Relaxed structures: I4/mmm In(110) on Cmcm Y3Ge4(001)

12 cells of In(110) on 6 of Y3Ge4(001), with [5-51] along [1-10]; the film is strained by +2.6% and −4.6% in the plane and +2.1% along its normal. The learned potential PET-MAD placed the film on the substrate, for up to three pairs of terminations. DFT then relaxed up to 6 Å on each side of the interface, with the rest of the substrate held and the rest of the film rigid, and the same atoms of each slab alone.

The interface (Ge48In60Y36), relaxed in r2SCAN+rVV10:
144
Lattice="-4.0664 10.6334 0 -12.1992 0 0 0 0 38.4" pbc="T T F"
Ge -10.165 4.736 7.017
Ge -6.098 4.736 7.017
Ge -2.032 4.736 7.017
Ge -12.198 10.053 7.017
Ge -8.132 10.053 7.017
Ge -4.065 10.053 7.017
Y -10.165 1.754 8.118
Y -6.099 1.754 8.118
Y -2.033 1.754 8.118
Y -12.199 7.071 8.118
Y -8.132 7.071 8.118
Y -4.066 7.071 8.118
Ge -12.204 4.052 8.356
Ge -8.137 4.052 8.356
Ge -4.071 4.052 8.356
Ge -14.237 9.369 8.356
Ge -10.171 9.369 8.356
Ge -6.104 9.369 8.356
Ge -12.196 2.366 10.278
Ge -8.13 2.366 10.278
Ge -4.063 2.366 10.278
Ge -14.229 7.683 10.278
Ge -10.163 7.683 10.278
Ge -6.097 7.683 10.278
Y -10.167 4.817 10.377
Y -6.101 4.817 10.377
Y -2.034 4.817 10.377
Y -12.2 10.134 10.377
Y -8.134 10.134 10.377
Y -4.068 10.134 10.377
Ge -12.199 4.041 12.33
Ge -8.133 4.041 12.33
Ge -4.066 4.041 12.33
Ge -14.232 9.358 12.33
Ge -10.166 9.358 12.33
Ge -6.1 9.358 12.33
Y -10.166 1.802 12.504
Y -6.1 1.802 12.504
Y -2.033 1.802 12.504
Y -12.199 7.119 12.504
Y -8.133 7.119 12.504
Y -4.066 7.119 12.504
Ge -8.133 0 13.878
Ge -4.066 0 13.878
Ge 0 0 13.878
Ge -10.166 5.317 13.878
Ge -6.1 5.317 13.878
Ge -2.033 5.317 13.878
Y -12.196 3.504 15.249
Y -6.101 8.822 15.25
Y -8.137 3.501 15.255
Y -4.055 3.496 15.252
Y -14.228 8.817 15.251
Y -10.158 8.822 15.256
Ge -10.169 1.265 15.414
Ge -6.1 1.256 15.41
Ge -2.036 1.265 15.419
Ge -12.2 6.58 15.415
Ge -8.144 6.582 15.41
Ge -4.067 6.576 15.403
Y -12.2 0.492 17.408
Y -8.143 0.486 17.424
Y -4.053 0.49 17.429
Ge -10.197 2.939 17.439
Ge -6.09 2.924 17.417
Y -14.222 5.793 17.409
Y -10.163 5.811 17.422
Y -6.107 5.804 17.395
Ge -12.179 8.237 17.439
Ge -8.131 8.242 17.431
Ge -4.076 8.236 17.411
Ge -2.015 2.916 17.455
Ge -10.187 1.262 19.427
Ge -6.114 1.262 19.394
Ge -2.005 1.253 19.436
Ge -12.226 6.544 19.391
Ge -4.053 6.537 19.375
Ge -8.123 6.585 19.447
Y -8.133 3.526 19.472
Y -14.249 8.792 19.517
Y -6.079 8.807 19.532
Y -4.063 3.472 19.558
Y -10.137 8.8 19.599
Y -12.2 3.462 19.684
In -8.167 0.224 21.047
In -12.192 0.214 21.13
In -4.085 0.289 21.054
In -10.134 5.643 21.109
In -6.099 5.624 21.115
In -14.232 5.496 21.186
In -12.265 7.947 21.943
In -6.334 2.728 21.968
In -3.964 7.723 22.046
In -9.765 2.734 22.089
In -2.518 2.583 22.301
In -7.684 8.187 22.269
In -10.182 10.054 23.434
In -12.134 1.77 23.698
In -12.212 4.784 23.67
In -9.929 6.96 23.908
In -9.098 0.381 24.054
In -2.957 0.093 24.229
In -3.363 4.99 24.187
In -6.191 6.467 24.282
In -8.352 4.066 24.431
In -13.526 7.619 24.538
In -4.102 9.377 24.483
In -5.432 2.285 24.644
In -5.12 0.008 26.73
In -0.376 0.894 26.73
In -7.831 1.78 26.73
In -3.087 2.666 26.73
In -10.542 3.552 26.73
In -5.797 4.438 26.73
In -13.252 5.324 26.73
In -8.508 6.211 26.73
In -3.764 7.097 26.73
In -11.219 7.983 26.73
In -6.475 8.869 26.73
In -13.93 9.755 26.73
In -2.749 0.445 29.078
In -10.204 1.331 29.078
In -5.46 2.217 29.078
In -12.915 3.103 29.078
In -8.171 3.99 29.078
In -3.427 4.876 29.078
In -10.882 5.762 29.078
In -6.138 6.648 29.078
In -13.593 7.534 29.078
In -8.849 8.42 29.078
In -4.105 9.306 29.078
In -11.56 10.193 29.078
In -5.122 0.004 31.459
In -0.378 0.89 31.459
In -7.833 1.776 31.459
In -3.089 2.663 31.459
In -10.544 3.549 31.459
In -5.8 4.435 31.459
In -13.255 5.321 31.459
In -8.511 6.207 31.459
In -3.767 7.093 31.459
In -11.222 7.979 31.459
In -6.478 8.866 31.459
In -13.932 9.752 31.459

The strained slab of I4/mmm In(110) alone (In60), relaxed in r2SCAN+rVV10:
60
Lattice="-4.0664 10.6334 0 -12.1992 0 0 0 0 23.04" pbc="T T F"
In -5.143 0.047 6.79
In -0.399 0.933 6.79
In -7.854 1.819 6.79
In -3.11 2.705 6.79
In -10.565 3.591 6.79
In -5.821 4.477 6.79
In -13.276 5.363 6.79
In -8.531 6.25 6.79
In -3.787 7.136 6.79
In -11.242 8.022 6.79
In -6.498 8.908 6.79
In -13.953 9.794 6.79
In -2.769 0.489 9.172
In -10.224 1.375 9.172
In -5.48 2.261 9.172
In -12.935 3.147 9.172
In -8.191 4.033 9.172
In -3.447 4.92 9.172
In -10.902 5.806 9.172
In -6.158 6.692 9.172
In -13.613 7.578 9.172
In -8.869 8.464 9.172
In -4.125 9.35 9.172
In -11.58 10.236 9.172
In -5.139 0.048 11.52
In -0.395 0.934 11.52
In -7.849 1.82 11.52
In -3.105 2.706 11.52
In -10.56 3.592 11.52
In -5.816 4.478 11.52
In -13.271 5.364 11.52
In -8.527 6.25 11.52
In -3.783 7.136 11.52
In -11.238 8.023 11.52
In -6.494 8.909 11.52
In -13.949 9.795 11.52
In -2.768 0.485 13.869
In -10.223 1.371 13.869
In -5.479 2.257 13.869
In -12.934 3.143 13.869
In -8.19 4.029 13.869
In -3.446 4.915 13.869
In -10.901 5.802 13.869
In -6.157 6.688 13.869
In -13.612 7.574 13.869
In -8.868 8.46 13.869
In -4.124 9.346 13.869
In -11.579 10.232 13.869
In -5.141 0.044 16.25
In -0.397 0.93 16.25
In -7.852 1.816 16.25
In -3.108 2.702 16.25
In -10.563 3.588 16.25
In -5.819 4.475 16.25
In -13.274 5.361 16.25
In -8.53 6.247 16.25
In -3.786 7.133 16.25
In -11.24 8.019 16.25
In -6.496 8.905 16.25
In -13.951 9.791 16.25

The interface (Ge48In60Y36), relaxed in r2SCAN+rVV10:
144
Lattice="-4.0664 10.6334 0 -12.1992 0 0 0 0 38.4" pbc="T T F"
Ge -12.198 2.484 7.147
Ge -8.132 2.484 7.147
Ge -4.065 2.484 7.147
Ge -14.231 7.801 7.147
Ge -10.165 7.801 7.147
Ge -6.098 7.801 7.147
Y -10.166 4.714 7.213
Y -6.099 4.714 7.213
Y -2.033 4.714 7.213
Y -12.199 10.031 7.213
Y -8.132 10.031 7.213
Y -4.066 10.031 7.213
Ge -12.201 3.986 9.201
Ge -8.134 3.986 9.201
Ge -4.068 3.986 9.201
Ge -14.234 9.303 9.201
Ge -10.168 9.303 9.201
Ge -6.101 9.303 9.201
Y -10.165 1.742 9.369
Y -6.099 1.742 9.369
Y -2.033 1.742 9.369
Y -12.199 7.059 9.369
Y -8.132 7.059 9.369
Y -4.066 7.059 9.369
Ge -10.166 5.274 10.721
Ge -6.1 5.274 10.721
Ge -2.033 5.274 10.721
Ge -12.199 10.59 10.721
Ge -8.133 10.59 10.721
Ge -4.066 10.59 10.721
Y -12.199 3.515 12.132
Y -8.133 3.515 12.132
Y -4.066 3.515 12.132
Y -14.232 8.832 12.132
Y -10.166 8.832 12.132
Y -6.1 8.832 12.132
Ge -10.166 1.276 12.307
Ge -6.1 1.276 12.307
Ge -2.033 1.276 12.307
Ge -12.199 6.592 12.307
Ge -8.133 6.592 12.307
Ge -4.066 6.592 12.307
Y -12.199 0.484 14.311
Y -8.133 0.484 14.311
Y -4.066 0.484 14.311
Ge -10.166 2.901 14.311
Ge -6.1 2.901 14.311
Ge -2.033 2.901 14.311
Y -14.232 5.801 14.311
Y -10.166 5.801 14.311
Y -6.1 5.801 14.311
Ge -12.199 8.218 14.311
Ge -8.133 8.218 14.311
Ge -4.066 8.218 14.311
Ge -10.164 1.301 16.313
Ge -6.091 1.296 16.303
Ge -2.037 1.304 16.321
Ge -12.192 6.616 16.32
Ge -8.136 6.621 16.323
Ge -4.067 6.619 16.303
Y -12.196 3.545 16.507
Y -8.132 3.545 16.475
Y -4.063 3.548 16.51
Y -14.236 8.862 16.497
Y -10.162 8.862 16.515
Y -6.097 8.866 16.515
Ge -12.2 0.176 17.625
Ge -8.141 0.162 17.611
Ge -14.227 5.466 17.631
Ge -6.119 5.472 17.623
Ge -4.055 0.134 17.655
Ge -10.162 5.465 17.659
Y -6.093 1.613 19.242
Y -10.16 1.645 19.271
Y -2.04 1.614 19.307
Y -12.208 6.928 19.306
Y -8.122 6.945 19.313
Y -4.062 6.917 19.252
Ge -12.212 3.905 19.44
Ge -8.129 3.924 19.377
Ge -14.204 9.179 19.43
Ge -4.047 3.834 19.463
Ge -10.163 9.155 19.468
Ge -6.096 9.182 19.477
In -6.094 4.773 20.977
In -2.049 4.754 21.045
In -12.193 10.126 20.951
In -4.035 10.115 20.953
In -10.162 4.676 21.07
In -8.138 10.024 21.056
In -7.966 2.333 21.792
In -12.23 2.243 21.912
In -4.45 2.198 22.012
In -10.273 7.541 22.014
In -5.658 7.493 22.001
In -14.545 7.606 21.962
In -2.018 0.278 23.637
In -8.544 5.161 23.667
In -12.288 9.069 23.742
In -2.325 3.458 23.82
In -7.86 8.101 23.775
In -12.642 6.025 23.854
In -15.152 10.296 23.883
In -5.34 0.115 24.148
In -5.615 4.237 24.071
In -10.974 3.38 24.268
In -8.156 1.652 24.508
In -3.97 6.957 24.457
In -2.942 0.325 26.555
In -10.397 1.211 26.555
In -5.653 2.097 26.555
In -13.108 2.983 26.555
In -8.364 3.869 26.555
In -3.62 4.755 26.555
In -11.075 5.641 26.555
In -6.331 6.527 26.555
In -13.786 7.413 26.555
In -9.042 8.3 26.555
In -4.298 9.186 26.555
In -11.752 10.072 26.555
In -0.572 0.762 28.904
In -8.027 1.648 28.904
In -3.283 2.534 28.904
In -10.738 3.42 28.904
In -5.993 4.306 28.904
In -13.448 5.192 28.904
In -8.704 6.079 28.904
In -3.96 6.965 28.904
In -11.415 7.851 28.904
In -6.671 8.737 28.904
In -14.126 9.623 28.904
In -9.382 10.509 28.904
In -2.944 0.321 31.285
In -10.399 1.207 31.285
In -5.655 2.093 31.285
In -13.11 2.979 31.285
In -8.366 3.866 31.285
In -3.622 4.752 31.285
In -11.077 5.638 31.285
In -6.333 6.524 31.285
In -13.788 7.41 31.285
In -9.044 8.296 31.285
In -4.3 9.182 31.285
In -11.755 10.068 31.285

The interface (Ge48In60Y36), relaxed in r2SCAN+rVV10:
144
Lattice="-4.0664 10.6334 0 -12.1992 0 0 0 0 38.4" pbc="T T F"
Y -10.164 1.813 7.233
Y -6.098 1.813 7.233
Y -2.031 1.813 7.233
Ge -12.202 3.953 7.239
Ge -8.136 3.953 7.239
Ge -4.069 3.953 7.239
Y -12.197 7.129 7.233
Y -8.131 7.129 7.233
Y -4.065 7.129 7.233
Ge -14.235 9.269 7.239
Ge -10.169 9.269 7.239
Ge -6.103 9.269 7.239
Ge -12.197 2.357 9.264
Ge -8.131 2.357 9.264
Ge -4.064 2.357 9.264
Y -10.166 4.748 9.293
Y -6.099 4.748 9.293
Y -2.033 4.748 9.293
Ge -14.23 7.674 9.264
Ge -10.164 7.674 9.264
Ge -6.098 7.674 9.264
Y -12.199 10.065 9.293
Y -8.133 10.065 9.293
Y -4.066 10.065 9.293
Ge -12.2 4.021 11.322
Ge -8.134 4.021 11.322
Ge -4.067 4.021 11.322
Ge -14.233 9.338 11.322
Ge -10.167 9.338 11.322
Ge -6.1 9.338 11.322
Y -10.165 1.777 11.47
Y -6.099 1.777 11.47
Y -2.033 1.777 11.47
Y -12.199 7.094 11.47
Y -8.132 7.094 11.47
Y -4.066 7.094 11.47
Ge -8.133 0 12.853
Ge -4.066 0 12.853
Ge 0 0 12.853
Ge -10.166 5.317 12.853
Ge -6.1 5.317 12.853
Ge -2.033 5.317 12.853
Y -12.199 3.515 14.226
Y -8.133 3.515 14.226
Y -4.066 3.515 14.226
Y -14.232 8.832 14.226
Y -10.166 8.832 14.226
Y -6.1 8.832 14.226
Ge -10.166 1.276 14.401
Ge -6.1 1.276 14.401
Ge -2.033 1.276 14.401
Ge -12.199 6.592 14.401
Ge -8.133 6.592 14.401
Ge -4.066 6.592 14.401
Y -12.221 0.462 16.348
Y -8.126 0.469 16.354
Y -4.077 0.475 16.388
Ge -10.175 2.941 16.374
Ge -6.12 2.916 16.417
Ge -2.051 2.915 16.389
Y -14.233 5.808 16.381
Y -10.152 5.818 16.371
Y -6.102 5.811 16.4
Ge -12.181 8.23 16.41
Ge -4.08 8.208 16.42
Ge -8.143 8.23 16.464
Ge -10.175 1.302 18.289
Ge -6.131 1.282 18.396
Ge -2.046 1.344 18.371
Ge -12.187 6.627 18.413
Ge -4.046 6.638 18.441
Ge -8.12 6.609 18.473
Y -12.193 3.496 18.584
Y -8.139 3.482 18.637
Y -4.082 3.526 18.614
Y -14.25 8.843 18.614
Y -6.099 8.838 18.729
Y -10.175 8.819 18.753
Ge -12.209 0.32 19.575
Ge -14.206 5.456 19.65
Ge -10.151 5.467 19.577
Ge -8.164 0.224 19.655
Ge -4.03 0.364 19.698
Ge -6.095 5.511 19.669
In -9.906 1.92 21.206
In -5.444 2.287 21.381
In -13.213 7.428 21.426
In -8.114 8.627 21.472
In -5.432 7.272 21.738
In -1.984 0.63 21.761
In -12.582 3.488 21.767
In -7.905 4.365 21.801
In -3.648 4.752 21.806
In -15.368 9.491 21.819
In -10.4 6.579 22
In -10.832 10.114 21.965
In -4.469 0.28 23.997
In -11.933 1.164 24.049
In -7.374 1.995 24.001
In -2.586 2.847 24.037
In -12.827 5.556 24.02
In -7.897 6.57 23.982
In -13.297 10.038 24.044
In -10.079 3.84 24.073
In -3.207 7.257 24.098
In -5.483 4.597 24.192
In -5.904 9.142 24.179
In -10.679 8.255 24.407
In -2.253 0.689 26.474
In -9.708 1.575 26.474
In -4.964 2.461 26.474
In -12.419 3.347 26.474
In -7.675 4.234 26.474
In -2.931 5.12 26.474
In -10.386 6.006 26.474
In -5.642 6.892 26.474
In -13.097 7.778 26.474
In -8.353 8.664 26.474
In -15.808 9.55 26.474
In -11.064 10.436 26.474
In -4.627 0.24 28.822
In -12.082 1.126 28.822
In -7.338 2.013 28.822
In -2.593 2.899 28.822
In -10.049 3.785 28.822
In -5.304 4.671 28.822
In -12.759 5.557 28.822
In -8.015 6.443 28.822
In -3.271 7.329 28.822
In -10.726 8.215 28.822
In -5.982 9.101 28.822
In -13.437 9.988 28.822
In -2.255 0.686 31.203
In -9.71 1.572 31.203
In -4.966 2.458 31.203
In -12.421 3.344 31.203
In -7.677 4.23 31.203
In -2.933 5.116 31.203
In -10.388 6.002 31.203
In -5.644 6.888 31.203
In -13.099 7.775 31.203
In -8.355 8.661 31.203
In -15.81 9.547 31.203
In -11.066 10.433 31.203
